Relaxed structures from a DFT study of an interstitial O2 molecule in amorphous Ga-Zn oxide (Ga:Zn = 1:1)

They can include metastable forms and reference structures, such as a clean host or a free molecule. Learned potentials proposed many of the starting structures, and made any amorphous part.

A periodic cell (Ga36O92Zn36, net moment 2 μB), relaxed in r2SCAN:
164
Lattice="12.6629 0 0 0 12.6629 0 0 0 12.6629" pbc="T T T"
Ga 1.273 5.164 0.072
O 12.035 12.034 0.059
O 0.942 6.968 0.187
O 9.271 0.872 0.278
Ga 0.556 10.629 0.284
Zn 2.38 0.441 0.412
O 6.558 1.508 0.358
Ga 3.603 9.888 0.428
Zn 7.686 12.43 0.359
O 3.562 1.962 0.473
O 2.293 11.162 0.539
Ga 10.811 0.388 1.095
Ga 12.273 7.861 1.072
O 11.901 1.897 1.272
O 7.915 3.763 1.265
O 0.395 4.144 1.401
O 8.818 6.31 1.36
Ga 6.944 6.241 1.458
Ga 7.631 9.437 1.472
Ga 9.515 4.538 1.601
O 7.02 11.146 1.628
O 0.386 9.439 1.67
O 6.484 8.05 1.939
O 4.056 6.434 1.999
O 3.746 9.277 2.116
O 1.64 0.784 2.181
Zn 6.831 2.499 2.19
Ga 3.778 2.199 2.279
O 5.128 3.406 2.379
O 11.533 6.875 2.377
Ga 0.689 2.42 2.481
O 9.209 9.101 2.452
O 10.12 12.053 2.473
Ga 4.834 7.943 2.757
O 4.347 0.504 2.91
Zn 1.884 9.347 2.921
O 2.422 3.205 2.977
O 10.546 4.177 3.023
Zn 12.245 5.169 3
Zn 9.752 7.263 2.998
Ga 4.528 4.984 3.073
O 6.35 5.614 3.111
Zn 6.091 12.157 3.074
O 0.107 11.699 3.291
Ga 9.986 10.442 3.425
O 7.261 1.098 3.493
Ga 2.674 12.606 3.455
Zn 9.066 0.372 3.846
O 12.155 12.617 3.789
O 2.581 10.843 3.974
O 0.104 2.599 4.261
O 8.844 6.347 4.365
O 1.361 8.167 4.351
Ga 7.482 5.199 4.534
O 5.972 10.907 4.526
O 4.775 8.169 4.582
O 11.35 9.931 4.557
O 8.835 11.222 4.639
Zn 10.131 3.226 4.673
O 8.053 3.479 4.672
O 3.642 5.212 4.668
O 0.638 5.348 4.74
Zn 1.809 3.701 4.763
Zn 4.282 10.152 4.83
Zn 2.303 6.606 5.032
O 2.276 0.598 5.146
Ga 6.97 2.057 5.146
Ga 12.404 8.512 5.105
O 10.092 1.34 5.22
O 5.264 2.586 5.363
O 11.156 7.201 5.36
Ga 7.45 10.468 5.549
Zn 0.324 1.274 5.603
O 7.674 8.609 5.738
Ga 6.082 7.637 5.816
Zn 1.815 11.33 5.776
Zn 9.232 7.396 5.928
Zn 3.847 1.413 5.955
Ga 11.966 5.652 5.987
O 6.481 5.829 5.982
Zn 4.484 4.245 6.166
O 10.784 4.275 6.225
O 7.572 0.854 6.434
O 2.688 3.11 6.407
Zn 11.372 10.776 6.369
O 0.181 12.104 6.377
O 3.296 10.353 6.537
Ga 9.418 0.64 6.784
O 12.558 9.157 6.905
O 2.492 6.982 6.955
O 4.612 0.097 7.124
O 7.126 10.937 7.29
O 9.986 11.62 7.297
O 5.348 8.125 7.433
Zn 3.367 8.604 7.392
Ga 9.81 4.688 7.716
O 9.309 6.507 7.706
Ga 6.365 12.604 7.673
O 0.308 1.998 7.847
O 8.268 3.758 7.792
Zn 6.853 5.024 7.829
O 12.241 6.125 7.754
Ga 1.864 2.985 8.021
O 5.074 4.259 7.972
Ga 3.762 11.305 8.112
Ga 12.433 7.905 8.24
Zn 0.618 12.63 8.172
O 9.728 1.29 8.545
Zn 6.558 9.47 8.487
Ga 2.259 6.264 8.599
O 2.411 12.367 8.793
Zn 5.168 2.613 8.932
O 1.593 4.571 8.883
Zn 5.248 6.803 8.937
O 6.517 1.248 9.017
Zn 11.399 2.151 9.128
Zn 8.126 2.305 9.085
O 3.12 9.631 9.055
O 5.374 11.188 9.095
Zn 10.213 11.882 9.18
O 3.125 2.478 9.334
O 10.721 4.216 9.339
Ga 9.371 7.473 9.262
O 11.047 8.353 9.402
O 1.012 7.325 9.534
O 8.14 8.771 9.528
Zn 12.518 5.089 9.586
O 6.889 5.99 9.6
O 12.042 12.419 9.559
O 3.661 6.184 9.757
Ga 2.853 0.838 10.135
O 5.644 8.434 10.069
Zn 3.408 4.323 10.45
Ga 4.114 9.226 10.495
O 10.127 10.765 10.73
O 8.207 3.471 10.807
O 9.386 6.407 10.826
Ga 5.624 11.827 10.789
O 5.182 3.391 10.903
Ga 9.685 4.591 10.871
Ga 11.332 9.428 10.928
Zn 8.329 10.139 10.949
O 4.474 0.583 11.001
Zn 6.575 4.705 11.006
O 11.552 2.009 11.118
Zn 6.991 7.537 11.075
Ga 12.418 0.393 11.199
O 7.353 11.755 11.226
Zn 1.459 8.021 11.267
O 0.451 9.742 11.321
O 1.535 0.79 11.381
O 0.162 4.473 11.423
O 4.688 10.521 11.764
O 3.308 8.327 11.986
Ga 5.058 2.003 12.107
O 2.995 4.969 12.238
O 6.157 6.136 12.433
O 7.983 8.784 12.395
Zn 8.316 2.447 12.465
Ga 11.92 3.215 12.533
Zn 9.431 7.425 12.536
O 11.03 8.412 12.468
O 10.317 4.198 12.588
Zn 4.1 6.472 12.649

A periodic cell (Ga36O92Zn36, net moment 2 μB), relaxed in HSE06:
164
Lattice="12.6629 0 0 0 12.6629 0 0 0 12.6629" pbc="T T T"
Ga 1.271 5.16 0.074
O 12.037 12.032 0.055
O 0.936 6.96 0.177
O 9.283 0.851 0.26
Ga 0.552 10.622 0.271
Zn 7.68 12.43 0.349
Zn 2.381 0.436 0.417
O 6.56 1.507 0.352
Ga 3.59 9.883 0.423
O 3.578 1.947 0.469
O 2.284 11.154 0.524
Ga 10.812 0.383 1.093
Ga 12.275 7.855 1.062
O 11.905 1.89 1.274
O 7.944 3.729 1.269
O 0.397 4.137 1.399
O 8.81 6.301 1.361
Ga 6.94 6.268 1.462
Ga 7.637 9.442 1.473
Ga 9.517 4.536 1.601
O 0.396 9.426 1.648
O 7.03 11.147 1.631
O 6.484 8.065 1.946
O 4.073 6.443 2.006
O 3.738 9.272 2.106
O 1.647 0.78 2.185
Zn 6.819 2.503 2.184
Ga 3.777 2.205 2.269
O 5.119 3.414 2.381
O 11.531 6.872 2.362
Ga 0.69 2.407 2.49
O 9.21 9.109 2.452
O 10.131 12.059 2.481
Ga 4.836 7.956 2.758
O 4.347 0.514 2.904
Zn 1.878 9.346 2.925
O 2.419 3.198 2.963
O 10.539 4.184 3.027
Zn 12.24 5.168 2.992
Zn 9.755 7.266 2.992
Ga 4.536 4.992 3.075
O 6.358 5.61 3.101
Zn 6.097 12.162 3.078
O 0.08 11.663 3.215
Ga 9.977 10.448 3.427
O 7.263 1.109 3.495
Ga 2.686 12.614 3.457
Zn 9.065 0.372 3.847
O 12.211 12.566 3.78
O 2.583 10.851 3.967
O 0.125 2.581 4.265
O 8.83 6.371 4.362
O 1.343 8.173 4.356
Ga 7.481 5.215 4.532
O 5.967 10.926 4.541
O 4.792 8.183 4.578
O 11.337 9.93 4.558
O 8.822 11.221 4.633
Zn 10.111 3.24 4.685
O 8.04 3.498 4.681
Zn 1.811 3.704 4.748
O 3.64 5.216 4.661
O 0.629 5.347 4.742
Zn 4.283 10.157 4.834
Zn 2.281 6.604 5.043
O 2.294 0.594 5.147
Ga 6.975 2.063 5.143
Ga 12.389 8.516 5.112
O 10.072 1.349 5.219
O 5.27 2.58 5.359
O 11.151 7.202 5.357
Ga 7.443 10.478 5.556
Zn 0.368 1.3 5.654
Ga 6.082 7.647 5.823
O 7.666 8.624 5.755
Zn 1.831 11.337 5.771
Zn 9.223 7.397 5.935
Zn 3.86 1.409 5.959
Ga 11.958 5.657 5.983
O 6.487 5.846 5.979
Zn 4.478 4.229 6.158
O 10.778 4.287 6.23
O 7.571 0.865 6.433
O 2.684 3.103 6.402
Zn 11.382 10.787 6.365
O 0.2 12.098 6.388
O 3.305 10.361 6.545
Ga 9.415 0.643 6.78
O 12.537 9.146 6.91
O 2.489 6.99 6.959
O 4.613 0.104 7.148
O 7.122 10.951 7.295
O 9.991 11.63 7.29
O 5.344 8.126 7.437
Zn 3.367 8.611 7.4
Ga 9.819 4.695 7.727
O 12.239 6.126 7.744
O 9.313 6.51 7.714
Ga 6.369 12.617 7.668
O 0.328 1.989 7.831
O 8.28 3.77 7.806
Zn 6.854 5.019 7.823
Ga 1.872 2.985 8.018
O 5.082 4.247 7.959
Ga 3.765 11.305 8.12
Ga 12.417 7.896 8.24
Zn 0.63 12.615 8.184
O 9.728 1.293 8.535
Zn 6.554 9.468 8.485
Ga 2.238 6.257 8.589
O 2.42 12.366 8.807
Zn 5.166 2.614 8.939
O 1.573 4.568 8.858
Zn 5.236 6.805 8.948
O 6.524 1.253 9.009
Zn 11.407 2.12 9.132
Zn 8.134 2.309 9.083
O 3.114 9.633 9.062
O 5.366 11.169 9.104
Zn 10.22 11.889 9.172
O 3.118 2.48 9.341
O 10.723 4.221 9.347
Ga 9.36 7.467 9.27
O 11.037 8.334 9.409
O 1 7.319 9.526
O 8.131 8.761 9.535
Zn 12.517 5.083 9.593
O 6.873 5.986 9.598
O 12.032 12.476 9.562
O 3.641 6.169 9.735
Ga 2.858 0.842 10.139
O 5.63 8.431 10.077
Zn 3.417 4.328 10.459
Ga 4.113 9.238 10.495
O 10.132 10.748 10.706
O 8.216 3.47 10.815
O 9.37 6.398 10.829
Ga 5.618 11.816 10.788
O 5.186 3.391 10.909
Ga 9.69 4.588 10.876
Ga 11.326 9.411 10.925
O 4.484 0.583 10.99
Zn 6.586 4.704 11.011
Zn 8.335 10.133 10.955
O 11.569 2.02 11.129
Zn 6.985 7.538 11.07
Ga 12.425 0.406 11.213
O 7.34 11.737 11.229
Zn 1.455 8.017 11.259
O 0.437 9.735 11.314
O 1.543 0.78 11.382
O 0.167 4.469 11.43
O 4.675 10.524 11.768
O 3.302 8.333 11.977
Ga 5.065 1.996 12.1
O 2.991 4.974 12.244
O 6.161 6.14 12.441
O 7.985 8.781 12.402
Zn 8.329 2.434 12.469
Ga 11.924 3.22 12.544
Zn 9.428 7.417 12.537
O 11.03 8.4 12.463
O 10.327 4.207 12.591
Zn 4.098 6.473 12.661

A periodic cell (Ga36O92Zn36, charge -1, net moment 1 μB), relaxed in r2SCAN:
164
Lattice="12.6629 0 0 0 12.6629 0 0 0 12.6629" pbc="T T T"
Zn 4.12 6.532 0.027
Ga 1.286 5.202 0.102
O 12.126 12.155 0.068
O 0.944 7.009 0.203
Ga 0.574 10.705 0.313
Zn 2.313 0.513 0.432
O 6.552 1.528 0.379
Ga 3.642 9.961 0.444
O 3.535 2.013 0.535
O 2.324 11.22 0.485
Zn 7.696 12.423 0.451
O 9.261 10.717 0.721
O 9.266 0.906 0.763
Ga 12.291 7.907 1.114
O 11.959 1.989 1.2
Ga 10.959 0.4 1.319
O 7.951 3.77 1.296
O 8.837 6.35 1.42
O 0.463 4.226 1.462
Ga 6.962 6.34 1.501
O 10.287 11.017 1.495
Ga 9.528 4.578 1.636
Ga 7.726 9.495 1.562
O 0.392 9.504 1.696
O 6.893 11.151 1.688
O 4.109 6.501 2.037
O 6.493 8.121 1.968
O 3.731 9.34 2.133
O 1.449 0.654 2.185
Zn 6.83 2.534 2.2
Ga 3.801 2.254 2.341
Ga 0.689 2.419 2.423
O 5.132 3.472 2.413
O 11.576 6.917 2.435
Ga 4.848 8.04 2.786
O 9.098 9.063 2.806
O 4.312 0.518 2.866
Zn 12.292 5.187 3.03
Zn 1.871 9.36 2.965
O 2.373 3.079 3.108
O 10.556 4.232 3.06
Ga 4.601 5.07 3.127
Zn 9.796 7.27 3.089
Zn 6.045 12.203 3.099
O 6.419 5.658 3.151
O 10.867 12.609 3.168
Ga 2.621 12.643 3.429
O 7.265 1.151 3.532
Ga 10.11 10.506 3.455
Zn 9.081 0.505 3.854
O 2.502 10.883 3.984
O 12.596 2.441 4.132
O 1.372 8.099 4.351
O 8.935 6.303 4.467
O 8.849 11.327 4.549
Ga 7.498 5.255 4.608
O 4.816 8.293 4.604
O 11.483 10.012 4.568
O 5.945 11.021 4.612
Zn 10.089 3.357 4.726
O 3.755 5.319 4.71
Zn 11.949 0.76 4.774
O 8.042 3.522 4.758
O 0.629 5.212 4.82
Zn 1.528 3.274 4.917
Zn 4.237 10.259 4.865
O 2.347 0.663 5.106
Zn 2.259 6.495 5.063
Ga 12.459 8.545 5.138
Ga 6.947 2.097 5.186
O 10.101 1.438 5.357
O 5.242 2.621 5.362
O 11.199 7.249 5.421
Ga 7.484 10.547 5.523
Ga 6.098 7.731 5.84
O 7.707 8.688 5.758
Zn 1.767 11.535 5.77
Zn 3.85 1.432 5.963
Ga 11.977 5.676 6.037
O 6.531 5.935 6.047
Zn 9.246 7.457 5.966
Zn 4.407 4.253 6.186
O 0.03 12.237 6.206
O 10.764 4.328 6.296
Zn 11.395 10.768 6.437
O 7.562 0.909 6.479
O 2.65 3.148 6.468
O 3.213 10.465 6.551
Ga 9.381 0.676 6.878
O 12.575 9.191 6.947
O 2.494 7.043 6.968
O 4.615 0.168 7.18
O 7.163 10.997 7.285
O 9.98 11.645 7.305
O 5.343 8.226 7.446
Zn 3.342 8.696 7.367
O 9.321 6.575 7.749
Ga 6.358 12.629 7.723
Ga 9.784 4.757 7.774
O 12.281 6.149 7.805
O 8.256 3.807 7.889
Zn 6.815 5.053 7.864
Zn 0.527 0.237 7.992
O 5.064 4.253 7.97
Ga 1.878 3.068 8.109
Ga 3.721 11.386 8.137
O 0.292 2.19 8.174
Ga 12.458 7.935 8.284
Zn 6.592 9.548 8.501
O 9.7 1.307 8.625
Ga 2.314 6.362 8.637
O 2.332 12.47 8.727
Zn 5.294 6.902 8.94
Zn 5.163 2.627 8.967
O 1.683 4.671 8.977
O 6.521 1.269 9.078
O 3.149 9.706 9.07
O 5.386 11.264 9.104
Zn 8.111 2.343 9.174
Zn 11.319 2.267 9.202
Zn 10.274 11.891 9.188
Ga 9.373 7.534 9.308
O 3.163 2.526 9.372
O 10.7 4.303 9.401
O 11.074 8.353 9.454
O 8.167 8.853 9.537
O 12.108 12.413 9.51
Zn 12.549 5.082 9.593
O 6.875 6.006 9.649
O 1.072 7.427 9.556
O 3.725 6.272 9.782
Ga 2.811 0.877 10.119
O 5.685 8.507 10.085
Zn 3.434 4.398 10.467
Ga 4.142 9.281 10.509
O 10.149 10.771 10.713
Ga 5.649 11.9 10.808
O 5.184 3.42 10.95
O 8.226 3.46 10.914
Ga 9.653 4.648 10.929
O 9.34 6.456 10.866
O 4.435 0.612 11.025
Ga 11.351 9.448 10.969
Zn 8.346 10.168 11.029
O 11.421 2.001 11.148
Zn 6.582 4.721 11.074
Zn 6.977 7.56 11.124
Ga 12.414 0.439 11.152
Zn 1.488 8.081 11.312
O 7.375 11.812 11.284
O 1.513 0.919 11.381
O 0.204 4.463 11.438
O 0.456 9.777 11.37
O 4.73 10.568 11.771
O 3.342 8.384 12.007
Ga 5.028 2.022 12.145
O 3.009 5.042 12.254
O 7.943 8.755 12.431
Ga 11.908 3.24 12.489
O 6.168 6.158 12.484
O 11.038 8.421 12.504
Zn 8.392 2.397 12.568
O 10.353 4.292 12.621
Zn 9.428 7.457 12.581

A periodic cell (Ga36O92Zn36, charge -1, net moment 1 μB), relaxed in HSE06:
164
Lattice="12.6629 0 0 0 12.6629 0 0 0 12.6629" pbc="T T T"
Zn 4.118 6.528 0.036
Ga 1.285 5.203 0.106
O 12.119 12.154 0.072
O 0.94 7.005 0.2
Ga 0.563 10.704 0.313
Zn 2.325 0.506 0.426
O 6.553 1.534 0.37
Ga 3.621 9.952 0.438
Zn 7.684 12.431 0.434
O 3.55 2.006 0.526
O 2.311 11.211 0.484
O 9.283 0.878 0.727
O 9.35 10.653 0.736
Ga 12.291 7.903 1.108
O 11.974 1.993 1.196
Ga 10.967 0.414 1.324
O 7.978 3.739 1.304
O 8.828 6.339 1.418
O 0.47 4.227 1.464
Ga 6.957 6.356 1.502
O 10.309 10.985 1.531
Ga 9.532 4.575 1.635
Ga 7.729 9.491 1.565
O 0.393 9.495 1.685
O 6.941 11.156 1.697
O 4.122 6.501 2.041
O 6.489 8.127 1.972
O 3.723 9.326 2.12
O 1.47 0.662 2.179
Zn 6.822 2.534 2.195
Ga 3.803 2.252 2.329
Ga 0.7 2.417 2.421
O 5.126 3.473 2.417
O 11.574 6.914 2.424
O 4.319 0.519 2.848
Ga 4.846 8.044 2.785
O 9.085 9.052 2.817
Zn 12.288 5.185 3.027
Zn 1.863 9.36 2.968
O 2.382 3.078 3.095
O 10.549 4.239 3.065
Ga 4.604 5.071 3.128
O 6.423 5.651 3.141
Zn 9.795 7.258 3.086
Zn 6.06 12.201 3.1
O 10.863 12.632 3.161
Ga 2.637 12.643 3.417
O 7.272 1.158 3.536
Ga 10.093 10.483 3.475
Zn 9.086 0.499 3.865
O 2.512 10.887 3.971
O 12.617 2.441 4.125
O 1.359 8.107 4.359
O 8.925 6.311 4.47
Ga 7.492 5.265 4.605
O 4.829 8.3 4.598
O 11.476 10.009 4.571
O 5.947 11.029 4.618
O 8.845 11.321 4.556
Zn 10.067 3.374 4.739
O 3.755 5.321 4.705
Zn 11.941 0.773 4.768
O 8.029 3.535 4.769
O 0.624 5.22 4.826
Zn 1.54 3.287 4.904
Zn 4.241 10.261 4.869
O 2.369 0.657 5.088
Zn 2.252 6.497 5.072
Ga 12.449 8.546 5.148
Ga 6.952 2.098 5.185
O 10.096 1.446 5.362
O 5.249 2.612 5.361
O 11.195 7.25 5.423
Ga 7.478 10.553 5.533
Ga 6.096 7.739 5.845
O 7.699 8.698 5.772
Zn 1.779 11.545 5.754
Zn 3.857 1.426 5.964
Ga 11.973 5.683 6.038
O 6.536 5.95 6.043
Zn 9.235 7.452 5.974
Zn 4.403 4.236 6.179
O 0.043 12.243 6.204
O 10.762 4.34 6.303
Zn 11.407 10.781 6.436
O 7.566 0.915 6.478
O 2.646 3.14 6.469
O 3.216 10.471 6.553
Ga 9.383 0.68 6.88
O 2.489 7.052 6.974
O 12.558 9.184 6.954
O 4.618 0.168 7.189
O 7.161 11.008 7.291
O 9.988 11.655 7.302
O 5.338 8.227 7.447
Zn 3.34 8.704 7.373
Ga 6.36 12.638 7.72
Ga 9.793 4.764 7.785
O 12.279 6.153 7.801
O 9.326 6.576 7.758
O 8.27 3.818 7.9
Zn 6.82 5.049 7.857
Zn 0.529 0.239 7.998
O 5.073 4.249 7.958
Ga 1.877 3.068 8.107
Ga 3.721 11.389 8.136
O 0.297 2.19 8.177
Ga 12.443 7.932 8.286
Zn 6.584 9.547 8.499
O 9.703 1.31 8.621
Ga 2.293 6.361 8.63
O 2.34 12.476 8.726
Zn 5.157 2.632 8.971
O 1.669 4.67 8.961
Zn 5.28 6.907 8.952
O 6.524 1.278 9.064
O 3.144 9.714 9.073
O 5.377 11.258 9.106
Zn 8.117 2.346 9.171
Zn 11.325 2.257 9.207
Zn 10.279 11.9 9.187
Ga 9.364 7.529 9.315
O 3.153 2.531 9.376
O 10.703 4.307 9.408
O 11.064 8.34 9.46
O 8.151 8.836 9.546
O 12.106 12.431 9.521
Zn 12.549 5.083 9.599
O 6.861 6.007 9.643
O 1.06 7.427 9.551
O 3.706 6.265 9.763
Ga 2.812 0.881 10.117
O 5.668 8.509 10.093
Zn 3.433 4.404 10.468
Ga 4.134 9.291 10.508
O 10.142 10.751 10.69
Ga 5.636 11.889 10.806
O 8.233 3.462 10.916
Ga 9.657 4.644 10.932
O 9.328 6.446 10.866
O 4.44 0.616 11.011
O 5.184 3.424 10.95
Ga 11.34 9.438 10.969
Zn 8.341 10.163 11.029
Zn 6.588 4.723 11.071
Zn 6.971 7.566 11.12
Ga 12.418 0.444 11.164
O 11.441 2.009 11.153
Zn 1.476 8.083 11.308
O 7.356 11.797 11.284
O 1.52 0.902 11.378
O 0.206 4.468 11.446
O 0.437 9.775 11.375
O 4.708 10.574 11.774
O 3.333 8.389 11.997
Ga 5.034 2.022 12.133
O 3.003 5.048 12.254
O 7.946 8.753 12.441
Ga 11.914 3.247 12.492
O 6.171 6.161 12.489
O 11.04 8.401 12.495
Zn 8.402 2.39 12.57
O 10.358 4.292 12.622
Zn 9.424 7.448 12.579

A periodic cell (Ga36O92Zn36, charge -2), relaxed in r2SCAN:
164
Lattice="12.6629 0 0 0 12.6629 0 0 0 12.6629" pbc="T T T"
O 9.399 0.552 0.091
Ga 1.256 5.201 0.143
Zn 4.065 6.54 0.063
O 12.032 12.072 0.087
O 0.911 7.005 0.228
O 6.636 1.531 0.349
Ga 0.569 10.716 0.32
Zn 7.7 12.357 0.367
Zn 2.311 0.515 0.473
Ga 3.606 9.925 0.467
O 2.326 11.22 0.505
O 3.598 1.963 0.577
O 7.497 4.351 0.929
O 12.069 1.925 1.076
Ga 12.282 7.952 1.132
Ga 10.823 0.481 1.252
O 8.885 6.421 1.425
O 0.433 4.234 1.51
Ga 6.976 6.154 1.458
Ga 9.357 4.515 1.551
Ga 7.684 9.421 1.551
O 0.433 9.518 1.7
O 7.054 11.142 1.691
O 8.917 2.631 1.817
O 6.532 8.043 1.992
Zn 6.913 2.646 2.086
O 4.049 6.462 2.085
O 1.427 0.625 2.214
O 3.767 9.296 2.151
Ga 3.845 2.199 2.389
Ga 0.674 2.397 2.42
O 5.164 3.421 2.516
O 9.27 9.136 2.521
O 9.844 1.828 2.595
O 11.667 7.088 2.575
O 10.589 12.04 2.701
Ga 4.889 7.968 2.797
O 4.284 0.454 2.917
O 10.434 4.543 3.046
Zn 12.236 5.265 2.995
Zn 9.799 7.213 3.05
Zn 1.889 9.316 2.972
O 2.378 3.034 3.085
Zn 6.078 12.184 3.109
Ga 4.594 5.041 3.166
O 6.368 5.688 3.219
O 7.173 1.117 3.516
Ga 10.102 10.462 3.476
Ga 2.583 12.605 3.458
Zn 9.084 0.416 3.783
O 2.498 10.842 4.006
O 12.579 2.5 4.144
O 1.394 8.104 4.394
Zn 10.145 3.22 4.474
O 8.789 6.473 4.457
Ga 7.509 5.24 4.628
O 4.813 8.222 4.624
O 11.445 9.952 4.63
O 5.943 10.933 4.566
O 8.844 11.271 4.614
O 8.055 3.502 4.702
O 3.685 5.228 4.734
O 0.623 5.242 4.804
Zn 1.603 3.446 4.854
Zn 4.236 10.192 4.86
O 2.26 0.621 5.136
Ga 6.939 2.076 5.123
Zn 2.271 6.506 5.082
Ga 12.439 8.487 5.131
Zn 12.235 1.023 5.262
O 10.236 1.298 5.347
O 5.245 2.59 5.458
O 11.171 7.21 5.452
Ga 7.455 10.527 5.553
O 7.676 8.682 5.84
Zn 1.767 11.449 5.796
Ga 6.098 7.668 5.869
Zn 3.796 1.415 5.959
Ga 11.937 5.618 6.015
Zn 9.239 7.466 6.006
O 6.52 5.871 6.09
Zn 4.432 4.238 6.231
O 10.723 4.261 6.202
O 0.065 12.164 6.341
O 7.579 0.89 6.441
O 2.635 3.124 6.465
Zn 11.371 10.709 6.469
O 3.222 10.394 6.562
Ga 9.392 0.593 6.831
O 2.478 6.996 6.998
O 12.585 9.14 6.954
O 4.582 0.109 7.13
O 7.115 10.997 7.303
Zn 3.352 8.634 7.401
O 9.966 11.576 7.353
O 5.33 8.144 7.48
Ga 9.778 4.699 7.706
Ga 6.332 12.651 7.673
O 12.24 6.098 7.787
O 9.301 6.526 7.754
O 8.237 3.778 7.856
Zn 6.822 5.044 7.95
O 5.027 4.303 8.035
Zn 0.558 0.13 8.13
O 0.28 2.106 8.085
Ga 1.86 3.023 8.105
Ga 3.711 11.341 8.134
Ga 12.427 7.883 8.275
Zn 6.552 9.513 8.492
O 9.7 1.265 8.586
Ga 2.285 6.305 8.657
O 2.362 12.428 8.793
O 6.482 1.278 9.029
Zn 5.161 2.669 9.014
O 1.636 4.617 8.971
Zn 5.293 6.823 9.019
Zn 8.107 2.306 9.122
O 3.1 9.652 9.084
O 5.332 11.221 9.101
Zn 11.32 2.241 9.151
Zn 10.239 11.912 9.232
Ga 9.365 7.496 9.31
O 3.141 2.506 9.396
O 10.687 4.267 9.354
O 11.053 8.355 9.443
O 8.132 8.796 9.529
Zn 12.518 5.094 9.605
O 1.002 7.333 9.58
O 12.091 12.354 9.591
O 6.868 5.933 9.761
O 3.673 6.26 9.826
O 5.654 8.495 10.086
Ga 2.809 0.865 10.172
Zn 3.447 4.389 10.52
Ga 4.098 9.237 10.522
O 10.114 10.75 10.737
Ga 5.588 11.842 10.797
O 8.235 3.382 10.866
Ga 9.62 4.613 10.878
O 9.382 6.434 10.866
O 4.442 0.6 11.047
O 5.194 3.425 10.998
Ga 11.349 9.459 10.964
Zn 8.315 10.158 10.965
O 11.463 2.022 11.084
Ga 12.368 0.419 11.227
Zn 6.949 7.581 11.154
O 7.319 11.771 11.211
Zn 6.629 4.703 11.348
Zn 1.436 8.053 11.312
O 1.496 0.876 11.421
O 0.458 9.772 11.369
O 0.173 4.5 11.458
O 4.701 10.523 11.791
O 3.281 8.37 12.022
Ga 5.075 1.999 12.162
O 2.977 5.02 12.3
Zn 8.521 2.211 12.398
O 7.999 8.838 12.43
Ga 11.882 3.246 12.454
O 6.044 6.334 12.466
O 11.044 8.444 12.506
O 10.288 4.228 12.577
Zn 9.437 7.465 12.572
